Relaxed structures: P21/m HfTe3(001) on Cmce BaB2Se6(001)

2 cells of HfTe3(001) on 1 of BaB2Se6(001), with [1-10] along [1-10]; the film is strained by −2.1% and −4.4% in the plane and +2.2% along its normal. The learned potential PET-MAD placed the film on the substrate, for up to three pairs of terminations. DFT then relaxed up to 6 Å on each side of the interface, with the rest of the substrate held and the rest of the film rigid, and the same atoms of each slab alone.

The interface (8 B, 4 Ba, 8 Hf, 24 Se and 24 Te atoms), relaxed in r2SCAN+rVV10:
68
Lattice="6.8294 0 0 2.4918 6.3585 0 0 0 51.84" pbc="T T F"
Se 4.136 3.942 6.694
Se 3.715 0.757 7.059
Se 7.254 3.172 7.053
B 3.567 2.516 8.062
B 5.671 3.95 8.061
Ba 6.807 0.021 8.428
Se 1.799 2.913 8.982
Se 5.94 5.74 8.986
Se 4.979 2.708 9.589
Se 2.931 5.715 11.82
Se 1.148 2.506 12.284
Se 6.569 6.204 12.284
B 1.059 0.723 13.259
Ba 4.661 3.179 13.259
B 8.262 5.636 13.259
Se 2.752 0.155 14.233
Se 8.173 3.853 14.233
Se 6.39 0.644 14.697
Se 4.221 3.823 16.969
Se 3.512 0.673 17.434
Se 7.413 3.334 17.434
Ba 0 0 18.408
B 3.601 2.457 18.408
B 5.72 3.902 18.408
Se 1.909 3.025 19.382
Se 5.809 5.685 19.382
Se 5.1 2.535 19.846
Se 2.876 5.806 22.062
Se 1.331 2.535 22.632
Se 6.487 6.049 22.634
Ba 4.666 3.179 23.267
B 1.058 0.742 23.556
B 8.256 5.651 23.557
Se 1.541 3.882 24.587
Se 5.154 6.348 24.587
Se 6.316 0.765 24.879
Te 3.809 1.92 28.001
Te 6.161 3.529 28.005
Te 8.475 5.095 28.048
Te 1.503 0.343 28.051
Hf 1.572 2.721 29.741
Hf 6.236 5.903 29.741
Te 6.069 1.138 30.929
Te 3.905 4.31 30.93
Te 2.659 1.133 31.983
Te 7.317 4.311 31.983
Hf 4.987 2.724 33.169
Hf 2.819 5.904 33.169
Te 4.952 0.323 34.899
Te 7.209 1.952 34.859
Te 2.783 3.503 34.899
Te 5.04 5.131 34.859
Te 2.665 1.164 38.303
Te 7.325 4.344 38.303
Te 5.053 2.744 38.354
Te 2.884 5.924 38.354
Hf 7.284 1.967 40.038
Hf 5.115 5.146 40.038
Te 4.955 0.374 41.236
Te 2.786 3.553 41.236
Te 1.543 0.379 42.251
Te 6.204 3.558 42.251
Hf 3.869 1.962 43.452
Hf 8.53 5.141 43.452
Te 6.114 1.163 45.143
Te 3.945 4.343 45.143
Te 1.628 2.764 45.162
Te 6.289 5.943 45.162

The strained slab of P21/m HfTe3(001) alone (8 Hf and 24 Te atoms), relaxed in r2SCAN+rVV10:
32
Lattice="6.8294 0 0 2.4918 6.3585 0 0 0 30.24" pbc="T T F"
Te 1.503 0.346 6.539
Te 3.813 1.92 6.539
Te 6.164 3.526 6.539
Te 8.474 5.099 6.539
Hf 1.575 2.723 8.257
Hf 6.235 5.903 8.257
Te 6.074 1.135 9.446
Te 3.905 4.314 9.447
Te 2.659 1.134 10.496
Te 7.32 4.313 10.496
Hf 4.989 2.726 11.681
Hf 2.821 5.905 11.681
Te 4.954 0.325 13.411
Te 7.211 1.953 13.371
Te 2.785 3.504 13.411
Te 5.042 5.132 13.371
Te 2.667 1.166 16.815
Te 7.327 4.345 16.815
Te 5.055 2.746 16.866
Te 2.886 5.925 16.866
Hf 7.286 1.968 18.55
Hf 5.117 5.148 18.55
Te 4.957 0.375 19.748
Te 2.788 3.554 19.748
Te 1.545 0.38 20.763
Te 6.206 3.559 20.763
Hf 3.872 1.964 21.964
Hf 8.532 5.143 21.964
Te 6.116 1.165 23.655
Te 1.631 2.765 23.674
Te 3.947 4.344 23.655
Te 6.291 5.944 23.674
